Relaxed structures from a DFT study of gaseous OsO2Cl; name: chlorodioxoosmium

They can include metastable forms and fragments. An ion may have rearranged or come apart. Learned potentials proposed many of the starting structures.

The neutral form of OsO2Cl (1 Cl, 2 O and 1 Os atoms, doublet), relaxed in ωB97X-D3(BJ):
4
pbc="F F F"
Os 0.074 0.067 -0.133
O 0.812 -0.978 -1.207
O -0.002 1.728 -0.298
Cl -0.884 -0.817 1.638

The cation of OsO2Cl (1 Cl, 2 O and 1 Os atoms, charge +1, singlet), relaxed in ωB97X-D3(BJ):
4
pbc="F F F"
Os 0.041 0.042 -0.07
O 0.93 -0.773 -1.192
O -0.089 1.666 -0.312
Cl -0.881 -0.935 1.573

The anion of OsO2Cl (1 Cl, 2 O and 1 Os atoms, charge -1, singlet), relaxed in ωB97X-D3(BJ):
4
pbc="F F F"
Os 0.108 0.106 -0.197
O 0.839 -1.03 -1.228
O -0.062 1.796 -0.202
Cl -0.884 -0.872 1.628
